Relaxed surfaces of SiGeB38As38 (P3)

Miller indices refer to the conventional cell with roughly a = 12.2 Å, c = 8.3 Å. A slab's termination, or an adsorbate's site, needn't be the most stable one. Unless it was free, the lattice is the bulk crystal's, which may come from another functional.

A (10-11) slab (76 As, 76 B, 2 Ge and 2 Si atoms), relaxed in r2SCAN with the first 58 atoms held:
156
Lattice="12.2479 0 0 -6.124 13.4819 0 0 0 26.8875" pbc="T T F"
B 2.835 0.439 11.081
As 0 5.987 11.107
B -2.342 9.182 11.225
As 0.943 1.28 11.267
B -1.402 4.48 11.399
As -4.209 10.038 11.442
B 5.646 13.275 11.52
As 8.97 5.332 11.628
As 9.895 0.641 11.771
B 6.6 8.563 11.795
B 7.529 3.857 11.908
As 4.686 9.388 11.952
As 5.642 4.694 12.135
B 2.348 12.64 12.086
B 3.285 7.897 12.234
As 6.596 0.005 12.292
B 4.239 3.203 12.421
As 1.409 8.77 12.452
As 2.364 4.086 12.605
B -0.937 11.988 12.582
B 0 7.272 12.744
As -2.821 12.828 12.787
B 0.957 2.597 12.882
As -1.882 8.126 12.957
As -0.936 3.425 13.114
B -4.202 11.307 13.063
Ge 6.124 12.047 13.102
B 8.953 6.631 13.256
B 9.868 1.952 13.39
As 7.07 7.491 13.497
As 7.996 2.8 13.622
B 4.68 10.656 13.575
B 5.649 5.992 13.764
As 2.821 11.546 13.79
B 6.604 1.288 13.923
As 3.766 6.849 13.967
As 4.734 2.143 14.137
B 1.406 10.059 14.086
B 2.357 5.353 14.259
As -0.476 10.905 14.297
B 3.344 0.638 14.421
As 0.473 6.205 14.464
As 1.541 1.634 14.619
B -1.884 9.406 14.598
B -0.943 4.706 14.737
As -3.764 10.261 14.799
Si 6.124 13.451 14.893
As 9.423 5.565 14.974
B 7.064 8.776 15.118
As 10.196 0.939 15.165
B 8.007 4.073 15.269
As 5.174 9.622 15.302
B 2.781 12.826 15.434
As 6.124 4.927 15.484
As 7.038 0.208 15.648
B 3.768 8.129 15.609
B 4.716 3.427 15.777
As 1.884 8.987 15.802
As 7.398 2.134 7.041
As 2.895 6.575 7.183
As 2.184 10.878 7.218
As 3.842 1.772 7.284
As -1.369 10.557 7.429
B 5.776 1.136 7.644
As -0.42 5.875 7.59
As 0.509 1.183 7.744
B 4.825 6.237 7.708
As 7.594 9.889 7.747
B 0.536 9.903 7.815
B 1.504 5.254 7.908
B 2.426 0.509 8.076
As 8.526 5.222 8.112
Si 5.906 8.049 8.109
B -2.769 9.249 8.181
As 9.31 0.495 8.41
B -1.809 4.612 8.39
B 5.207 13.403 8.458
B 7.231 3.634 8.556
As 3.925 9.368 8.57
As 5.311 4.52 8.719
B 1.942 12.343 8.754
B 3.838 3.044 9.005
B 2.752 7.743 8.956
As 0.042 13.168 8.964
As 0.882 8.501 9.178
B -1.404 11.733 9.224
As 1.943 3.846 9.251
B -0.505 7.034 9.398
As -3.288 12.561 9.413
B 0.512 2.372 9.545
As -2.366 7.873 9.594
B -4.719 11.045 9.644
As -1.38 3.188 9.745
As 5.632 11.968 9.845
B 8.487 6.385 9.89
B 9.414 1.73 10.086
As 6.599 7.23 10.216
As 7.555 2.584 10.302
B 4.206 10.509 10.255
B 5.19 5.756 10.448
As 2.351 11.349 10.509
B 6.154 1.073 10.579
As 3.298 6.634 10.616
As 4.266 1.94 10.75
B 0.927 9.856 10.775
B 1.896 5.154 10.9
As -0.949 10.692 10.954
B -0.489 12.209 15.897
As 2.829 4.313 16.009
B 0.441 7.502 16.116
As -2.353 13.053 16.126
B 1.411 2.837 16.282
As -1.435 8.395 16.323
B -3.751 11.521 16.381
As -0.506 3.653 16.494
B -2.851 6.872 16.531
As 7.542 7.707 16.801
As 6.646 12.266 16.794
B 10.396 2.111 16.859
As 8.486 2.971 17.046
B 6.111 6.227 17.115
B 5.222 10.773 17.072
As 3.348 11.747 17.219
B 7.069 1.501 17.298
As 4.212 7.039 17.341
As 5.206 2.35 17.478
B 1.873 10.298 17.463
As 0 11.167 17.634
B 3.819 0.898 17.722
B 2.79 5.571 17.661
As 1.944 1.671 17.932
As 0.864 6.362 17.871
B -1.446 9.777 17.949
B -0.58 4.881 18.191
As -3.358 10.561 18.17
B 8.201 4.544 18.27
As -2.514 5.866 18.357
B -5.184 13.419 18.414
B 7.874 8.752 18.541
B 3.23 13.345 18.507
B 4.119 8.573 18.638
As 11.065 1.034 18.696
B 4.98 3.886 18.746
B -0.185 12.705 18.915
As 6.477 5.244 19.009
As 5.774 9.712 18.96
B -3.771 12.449 19.031
B -2.954 7.781 19.14
B 0.676 7.969 19.058
As 7.51 0.561 19.175
B 1.685 3.197 19.208
As 2.267 9.288 19.301
As 3.211 4.539 19.493
As -2.012 13.435 19.583
As -1.16 8.714 19.721
Ge -0.219 3.505 19.837

A (10-11) slab (76 As, 76 B, 2 Ge and 2 Si atoms), relaxed in r2SCAN with the first 57 atoms held:
156
Lattice="12.2479 0 0 -6.124 13.4819 0 0 0 26.8765" pbc="T T F"
As 6.596 5.142 11.052
As 7.533 0.425 11.212
B 4.239 8.34 11.181
B 5.187 3.642 11.342
As 2.364 9.223 11.365
As 3.303 4.483 11.547
B 0 12.408 11.505
B 0.957 7.733 11.642
As -1.882 13.262 11.718
B 1.922 2.962 11.824
Ge 0 3.701 11.863
As -0.936 8.561 11.874
B -3.295 11.768 12.016
B -2.38 7.088 12.15
B 10.804 2.31 12.335
As -5.178 12.628 12.258
As 7.996 7.936 12.382
B 5.649 11.129 12.524
As 8.945 3.201 12.55
B 6.604 6.425 12.684
As 3.766 11.986 12.727
B 7.53 1.713 12.847
As 4.734 7.279 12.898
B 2.357 10.49 13.019
As 5.648 2.56 13.057
B 3.344 5.775 13.181
As 0.473 11.342 13.224
B 4.24 1.061 13.358
As 1.541 6.771 13.379
B -0.943 9.843 13.497
As 2.36 1.916 13.559
Si 0 5.106 13.653
As -2.825 10.702 13.734
B 0.94 0.431 13.878
As -2.052 6.076 13.925
B 8.007 9.21 14.03
As 11.298 1.276 14.063
B 8.905 4.481 14.194
As 6.124 10.064 14.244
As 7.038 5.344 14.408
B 3.768 13.265 14.37
B 4.716 8.563 14.537
As 8.008 0.642 14.562
B 5.642 3.839 14.693
As 2.842 9.445 14.755
As 3.773 4.695 14.907
B 0.479 12.628 14.861
B 1.436 7.961 15.057
As -1.408 13.475 15.071
B 2.387 3.177 15.217
As -0.477 8.79 15.212
B -2.832 11.989 15.371
As 0.51 3.976 15.573
B -1.913 7.312 15.567
As -4.713 12.845 15.586
B -0.964 2.532 15.725
As 8.46 8.155 15.766
Si 0.811 0.91 7.111
As 9.348 5.163 7.112
As -3.466 10.065 7.135
As 10.488 1.259 7.243
As 5.238 9.707 7.384
B 10.41 3.416 7.559
As 5.895 4.99 7.552
As 7.029 0.418 7.69
B 7.167 9.064 7.736
As 1.915 9.124 7.829
B 7.733 4.296 7.902
As 2.664 4.145 7.986
B 2.864 13.43 7.956
B 3.83 8.449 8.189
As -2.333 13.113 8.22
B 4.568 3.676 8.361
B 1.359 2.479 8.498
As -1.546 8.356 8.457
B -0.418 12.547 8.484
B 0.491 7.877 8.578
B -3.63 11.531 8.682
As -0.321 3.588 8.758
B -2.821 6.699 8.784
As -5.511 12.487 8.821
As 7.559 7.59 9.033
B 10.257 2.211 9.101
B 5.252 11.021 9.075
As 8.332 2.989 9.311
B 6.097 6.177 9.326
As 3.358 11.878 9.27
B 6.997 1.494 9.546
As 4.224 7.004 9.525
B 1.931 10.343 9.603
As 5.128 2.314 9.73
B 2.807 5.483 9.747
As 0.026 11.116 9.836
B 3.773 0.796 9.995
As 0.936 6.427 9.982
B -1.412 9.611 10.162
As 1.922 1.635 10.251
B -0.473 4.958 10.275
As -3.278 10.479 10.402
B 0.508 0.176 10.542
As -2.349 5.754 10.533
As 10.831 1.047 10.728
B 7.544 8.989 10.661
As 5.655 9.88 10.834
B 8.462 4.305 10.893
B 3.297 13.06 10.997
B 6.131 11.362 15.849
As 9.409 3.439 15.948
B 7.048 6.624 16.04
As 4.247 12.193 16.081
B 7.984 1.92 16.222
As 5.195 7.497 16.229
As 6.087 2.79 16.405
B 2.837 10.715 16.351
B 3.761 5.995 16.464
As 0.944 11.522 16.541
B 4.726 1.272 16.702
As 1.902 6.834 16.737
B -0.392 9.994 16.895
As 2.831 2.091 16.963
B 0.466 5.366 17.117
As -2.28 10.905 17.138
B 1.402 0.625 17.243
As -1.422 6.251 17.326
B -3.747 9.455 17.419
As -0.498 1.431 17.457
B 9.383 4.731 17.607
As 6.639 10.294 17.566
B 4.242 13.428 17.739
As 7.465 5.515 17.812
B 5.26 8.833 17.812
As 8.47 0.712 17.925
As 3.387 9.573 18.009
B 6.001 4.016 18.106
B 2.56 3.642 18.224
B 0.928 12.693 18.23
As 4.08 4.989 18.298
B -2.498 12.488 18.44
As 5.28 0.286 18.454
B 2.309 7.88 18.475
B -0.693 2.986 18.702
B -1.489 7.82 18.691
Ge 0.322 8.941 18.717
B 6.436 11.8 18.867
As 0.828 4.332 18.989
B 7.293 7.108 19.026
B 8.242 2.301 19.114
B 3.69 6.911 19.08
As -4.287 13.156 19.139
As -3.38 8.463 19.287
B 3.129 11.071 19.299
As 9.77 3.656 19.421
As 4.638 12.45 19.604
As 6.349 2.634 19.685
As 5.474 7.857 19.666
As 1.21 11.283 19.834

A (01-11) slab (76 As, 76 B, 2 Ge and 2 Si atoms), relaxed in r2SCAN with the first 60 atoms held:
156
Lattice="12.2479 0 0 6.124 13.4819 0 0 0 26.6444" pbc="T T F"
As 12.73 4.512 10.983
As 6.601 8.952 10.999
As 12.724 13.478 10.983
B 4.24 3.191 11.115
B 10.365 7.703 11.126
B 16.45 12.185 11.08
As 9.402 3.867 11.482
As 15.53 8.352 11.526
As 9.427 12.833 11.485
B 13.212 2.595 11.59
B 7.067 7.036 11.614
B 13.185 11.555 11.626
Ge 6.124 12.047 11.807
As 6.124 3.206 11.995
As 12.248 7.708 12.006
B 9.861 1.947 12.096
B 3.767 6.417 12.128
B 9.9 10.918 12.142
As 2.837 2.561 12.496
As 8.949 7.061 12.505
As 15.069 11.554 12.491
B 6.606 1.281 12.614
B 12.722 5.784 12.632
B 6.602 10.217 12.623
As 11.737 2.103 12.956
As 5.651 6.414 13.005
As 11.776 10.916 13.013
B 3.343 0.643 13.119
B 9.419 5.139 13.131
B 15.536 9.637 13.147
As 8.475 1.285 13.497
As 14.605 5.778 13.512
As 8.477 10.259 13.507
B 6.124 4.49 13.632
B 12.248 8.992 13.642
Si 6.124 13.451 13.598
As 5.21 0.646 14.009
As 11.302 5.169 14.024
As 5.181 9.617 14.008
B 2.839 3.845 14.118
B 8.956 8.345 14.144
B 15.028 12.834 14.135
As 8.006 4.493 14.512
As 14.131 8.993 14.522
As 2.052 0.003 14.604
B 5.645 7.698 14.643
B 11.768 12.196 14.648
B 11.771 3.26 14.66
As 4.715 3.849 15.017
As 10.837 8.351 15.027
B 8.466 2.56 15.126
B 14.604 7.069 15.146
As 16.831 12.789 15.15
B 8.504 11.52 15.165
As 13.686 3.217 15.499
As 7.532 7.7 15.516
As 13.638 12.2 15.529
B 5.186 1.927 15.651
B 11.308 6.437 15.657
B 5.167 10.873 15.671
As 14.113 9.438 6.946
As 1.904 0.56 6.954
As 8.047 5.111 6.959
As 11.627 8.754 7.311
Si 6.062 9.395 7.336
As 17.802 13.402 7.288
As 5.541 4.597 7.356
B 12.411 12.746 7.727
B 12.199 4.869 7.752
As 14.284 12.858 7.829
B 8.858 3.598 7.93
As 1.868 4.085 7.858
As 8.21 8.499 7.882
B 8.827 12.489 7.888
B 14.937 7.973 7.979
B 11.889 6.625 8.119
B 5.737 11.394 8.117
B 5.673 2.915 8.401
As 10.833 3.34 8.355
B 2.199 2.048 8.501
As 4.634 7.779 8.455
B 14.534 10.773 8.548
As 10.748 12.083 8.462
B 8.402 6.482 8.567
B 11.358 1.24 8.983
As 7.546 2.5 8.98
As 7.564 11.472 9.039
B 5.21 5.812 9.073
As 13.649 6.97 9.108
B 11.359 10.02 9.053
As 4.16 1.954 9.379
As 16.436 10.9 9.438
As 10.326 6.418 9.467
B 8.019 0.611 9.612
B 14.202 5.116 9.667
B 8.064 9.591 9.659
As 0.932 1.324 9.96
As 7.06 5.821 9.983
As 13.173 10.264 10.004
B 4.715 0.026 10.105
B 10.803 4.514 10.139
B 4.683 9.007 10.16
As 9.925 0.642 10.422
As 3.811 5.132 10.486
As 9.924 9.601 10.508
B 7.516 3.892 10.62
B 7.566 12.888 10.581
B 13.654 8.359 10.66
As 10.341 2.562 15.997
As 4.232 7.078 16.008
As 10.372 11.557 16.03
B 1.861 1.329 16.211
B 7.981 5.777 16.171
B 14.084 10.281 16.186
As 7.081 1.918 16.544
As 13.229 6.42 16.53
B 4.738 5.14 16.601
B 10.858 9.619 16.637
As 7.081 10.916 16.555
B 10.817 0.638 16.652
As 3.738 1.309 17.022
As 9.867 5.723 17.006
As 15.961 10.259 17.023
B 13.722 4.5 17.174
B 7.56 8.967 17.2
B 13.666 13.466 17.209
As 0.403 0.703 17.621
B 10.327 3.787 17.649
As 6.566 5.13 17.592
B 4.2 8.37 17.645
As 12.698 9.586 17.625
B 10.32 12.893 17.629
As 3.381 4.514 18.077
As 9.491 8.941 18.105
As 9.454 0.018 18.151
B 7.056 3.131 18.238
B 13.231 7.593 18.244
B 7.08 12.145 18.25
B 4.204 2.664 18.431
B 10.316 7.07 18.422
B 16.426 11.635 18.432
Ge 12.249 4.128 18.589
As 6.052 8.496 18.556
As 12.159 12.97 18.561
B 5.659 6.504 18.848
B 11.714 2.185 18.903
B 11.772 10.965 18.856
B 10.086 1.751 19.094
B 4.024 6.186 19.075
B 10.134 10.639 19.07
As 8.933 3.35 19.17
As 15.115 7.804 19.193
As 8.994 12.28 19.152
As 5.718 2.174 19.595
As 11.857 6.551 19.561
As 5.72 11.176 19.585

A (11-20) slab (76 As, 76 B, 2 Ge and 2 Si atoms), relaxed in r2SCAN with the first 72 atoms held:
156
Lattice="8.3219 0 0 0 21.214 0 0 0 27.5239" pbc="T T F"
As 3.475 3.536 11.161
B 5.555 3.536 11.161
Ge 5.996 10.607 11.161
Si 8.272 10.607 11.161
As 0.687 17.678 11.161
B 2.767 17.678 11.161
As 0.697 5.42 11.644
B 2.78 5.436 11.636
As 3.45 12.543 11.639
B 5.509 12.55 11.64
As 6.232 19.579 11.637
B 8.308 19.575 11.643
As 3.468 0.27 12.103
B 5.55 0.275 12.098
As 6.23 7.341 12.112
B 8.313 7.303 12.125
As 0.684 14.423 12.098
B 2.752 14.43 12.104
As 0.697 2.176 12.552
B 2.78 2.175 12.57
As 3.45 9.226 12.6
B 5.509 9.221 12.605
As 6.232 16.316 12.569
B 8.308 16.313 12.563
B 0.002 4.07 13.046
As 6.248 4.078 13.044
As 3.462 18.219 13.044
B 5.543 18.214 13.046
B 2.817 11.161 13.074
As 0.763 11.202 13.213
As 3.468 5.984 13.519
B 5.55 5.977 13.517
As 6.23 13.063 13.515
B 8.313 13.094 13.541
As 0.684 20.117 13.512
B 2.752 20.119 13.503
B 8.313 0.817 13.942
As 6.23 0.81 13.982
As 0.684 7.888 13.998
B 2.752 7.879 14.001
As 3.468 14.96 13.986
B 5.55 14.962 13.993
As 3.495 2.733 14.443
B 5.563 2.723 14.45
As 0.691 16.841 14.44
As 6.229 9.789 14.465
B 8.312 9.781 14.505
B 2.774 16.859 14.457
B 2.774 4.627 14.928
As 0.691 4.651 14.922
As 3.495 11.702 14.95
B 5.563 11.701 14.937
B 8.312 18.731 14.899
As 6.229 18.762 14.925
As 6.232 6.533 15.402
B 8.308 6.54 15.402
As 0.697 13.618 15.413
B 2.78 13.604 15.403
As 3.45 20.659 15.37
B 5.509 20.657 15.363
As 0.763 1.479 15.744
B 2.817 1.379 15.849
As 3.462 8.431 15.876
B 5.543 8.436 15.88
B 0.002 15.508 15.88
As 6.248 15.502 15.874
As 6.229 3.27 16.342
B 8.312 3.308 16.329
B 2.774 10.335 16.348
As 3.495 17.386 16.339
B 5.563 17.397 16.345
As 0.691 10.329 16.371
As 0.624 0.47 6.824
As 6.187 2.384 7.256
B 2.352 21.082 7.649
B 8.158 2.113 7.71
As 3.438 4.29 7.714
As 0.648 18.524 7.791
As 0.662 6.155 8.14
B 2.376 19.422 8.113
B 5.398 3.997 8.2
As 6.144 20.365 8.298
B 8.176 20.379 8.3
As 6.176 8.065 8.604
As 0.501 15.197 8.588
B 2.626 5.898 8.656
B 5.523 1.033 8.808
As 3.459 1.065 8.838
B 8.145 7.754 9.075
As 3.335 9.959 9.09
As 6.213 17.115 9.182
As 0.707 2.987 9.288
B 2.767 2.964 9.269
B 2.205 15.384 9.334
B 8.311 17.206 9.267
As 0.717 12.042 9.436
B 5.308 9.675 9.534
B 5.565 19.024 9.736
B 0.011 4.874 9.751
As 6.275 4.898 9.759
As 3.486 19.048 9.769
B 2.599 11.639 10.032
As 6.189 13.808 10.097
As 3.52 6.779 10.225
B 5.576 6.777 10.212
B 8.295 13.832 10.244
As 0.633 20.934 10.232
B 2.737 20.944 10.283
B 5.636 15.745 10.63
As 6.225 1.627 10.682
B 8.298 1.619 10.699
As 0.773 8.532 10.664
B 2.818 8.647 10.687
As 3.527 15.786 10.726
As 3.462 5.18 16.828
B 5.532 5.162 16.814
B 0.007 12.235 16.791
As 6.263 12.226 16.825
As 0.723 19.304 16.81
B 2.803 19.285 16.816
As 3.484 14.141 17.246
B 5.548 14.119 17.221
Ge 6.197 0.039 17.325
As 0.7 7.103 17.298
B 2.763 7.074 17.298
B 5.307 1.83 17.39
Si 0.213 0.229 17.768
B 2.517 3.695 17.817
As 6.259 9.002 17.777
B 8.321 8.982 17.783
B 2.853 16.03 17.765
As 0.777 16.087 17.807
As 3.371 1.829 17.857
B 8.221 17.875 17.931
B 5.571 10.885 18.249
B 8.118 5.608 18.264
As 3.513 10.932 18.259
As 6.222 17.971 18.285
B 5.231 19.761 18.323
As 0.575 3.73 18.357
B 5.367 7.502 18.741
As 0.783 12.802 18.726
B 2.847 12.84 18.701
As 3.335 19.96 18.737
As 6.166 5.634 18.819
B 8.314 14.612 18.861
B 2.618 9.423 19.214
As 6.381 14.693 19.181
B 5.39 16.412 19.249
As 3.411 7.549 19.292
B 8.169 11.316 19.693
As 0.66 9.453 19.778
As 3.504 16.236 19.788
B 5.43 13.213 20.103
As 6.209 11.346 20.254
As 3.542 13.718 20.504

A (0001) slab (76 As, 76 B, 2 Ge and 2 Si atoms), relaxed in r2SCAN with the first 52 atoms held:
156
Lattice="12.2479 0 0 -6.124 10.607 0 0 0 28.5196" pbc="T T F"
B 10.326 0.557 12.509
B 1.444 1.386 12.509
B 4.718 2.171 12.543
B 8.008 3.001 12.543
B 5.645 5.435 12.543
B 6.602 8.664 12.509
B -0.94 3.817 12.563
B 2.356 4.63 12.55
B -3.292 6.252 12.55
B 0 7.071 12.555
B 3.289 7.884 12.563
B -2.348 9.513 12.563
B 0.937 10.332 12.55
Ge 0 0 12.996
As 3.303 0.818 13.228
As 6.6 1.635 13.231
As 9.888 2.452 13.228
As 0.95 3.266 13.23
As 4.24 4.074 13.231
As 7.532 4.898 13.231
As -1.411 5.712 13.248
As 1.883 6.529 13.248
As 5.181 7.337 13.228
As -3.771 8.151 13.23
As -0.472 8.973 13.248
As 2.821 9.797 13.23
Si 0 0 15.272
B 3.343 0.826 15.311
B 6.606 1.639 15.308
B 9.861 2.483 15.311
B 0.964 3.304 15.313
B 4.24 4.067 15.308
B 7.526 4.901 15.308
B -1.405 5.706 15.323
B 1.885 6.537 15.323
B 5.167 7.299 15.311
B -3.744 8.12 15.313
B -0.48 8.971 15.323
B 2.78 9.79 15.313
As 5.21 0.278 16.013
As 8.475 1.097 16.005
As 2.837 2.719 16.005
As 6.124 3.536 16.008
As 9.402 4.373 16.013
As 0.482 5.188 16.019
As 3.76 5.956 16.013
As 7.06 6.791 16.005
As -1.873 7.596 16.019
As 1.39 8.431 16.019
As -0.51 2.074 16.084
As 4.583 9.128 16.084
As -4.072 10.012 16.084
Si 0 0 6.293
B 3.323 0.806 7.303
B 6.608 1.636 7.285
B 9.888 2.474 7.303
B 0.945 3.284 7.302
B 4.236 4.066 7.285
B 7.527 4.905 7.285
B -1.405 5.705 7.291
B 1.886 6.538 7.291
B 5.161 7.326 7.303
B -3.752 8.147 7.302
B -0.481 8.972 7.291
B 2.808 9.783 7.302
As 5.204 0.274 7.643
As 8.491 1.093 7.606
As -0.479 1.949 7.649
As 2.825 2.707 7.606
As 6.124 3.536 7.64
As 9.408 4.37 7.643
As 0.481 5.182 7.648
As 3.759 5.963 7.643
As 7.056 6.807 7.606
As -1.877 7.599 7.648
As 1.396 8.433 7.648
As 4.675 9.217 7.649
As -4.196 10.047 7.649
B 5.183 0.265 9.806
B 8.472 1.092 9.778
B -0.468 1.898 9.781
B 2.833 2.724 9.778
B 6.124 3.536 9.804
B 9.427 4.356 9.806
B 0.469 5.169 9.811
B 3.762 5.986 9.806
B 7.066 6.791 9.778
B -1.882 7.616 9.811
B 1.413 8.429 9.811
B 4.714 9.253 9.781
B -4.246 10.063 9.781
As 10.344 0.552 10.44
As 1.43 1.373 10.44
As 6.598 8.682 10.44
As 4.713 2.173 10.459
As 8.01 2.995 10.459
As -0.939 3.801 10.467
As 2.355 4.623 10.465
As 5.649 5.439 10.459
As -3.298 6.256 10.465
As 0 7.071 10.474
As 3.301 7.893 10.467
As -2.362 9.519 10.467
As 0.943 10.336 10.465
B 5.188 0.271 18.099
B 8.473 1.094 18.089
B -0.476 1.931 18.129
B 2.835 2.722 18.089
B 6.124 3.536 18.094
B 9.419 4.357 18.099
B 0.472 5.167 18.098
B 3.765 5.979 18.099
B 7.064 6.791 18.089
B -1.885 7.615 18.098
B 1.414 8.432 18.098
B 4.69 9.229 18.129
B -4.214 10.054 18.129
As 10.357 0.549 18.768
As 1.42 1.363 18.768
As 4.715 2.173 18.779
As 8.009 2.997 18.779
As -0.949 3.828 18.813
As 2.353 4.618 18.78
As 5.648 5.438 18.779
As -3.301 6.261 18.78
As 0 7.071 18.763
As 3.283 7.872 18.813
As 6.594 8.695 18.768
As -2.335 9.515 18.813
As 0.948 10.335 18.78
B 10.304 0.564 20.87
B 1.46 1.402 20.87
B 4.705 2.167 20.889
B 8.019 2.992 20.889
B -0.937 3.797 20.908
B 2.352 4.62 20.888
B 5.648 5.449 20.889
B -3.298 6.26 20.888
B 0 7.071 20.864
B 3.304 7.897 20.908
B 6.608 8.641 20.87
B -2.367 9.52 20.908
B 0.947 10.333 20.888
Ge 0 0 21.162
As -1.414 5.71 21.447
As 1.886 6.528 21.447
As -0.472 8.976 21.447
As 6.598 1.634 21.45
As 4.24 4.076 21.45
As 7.534 4.897 21.45
As 3.299 0.814 21.556
As 9.893 2.45 21.556
As 0.944 3.262 21.55
As 5.18 7.343 21.556
As -3.771 8.159 21.55
As 2.827 9.793 21.55
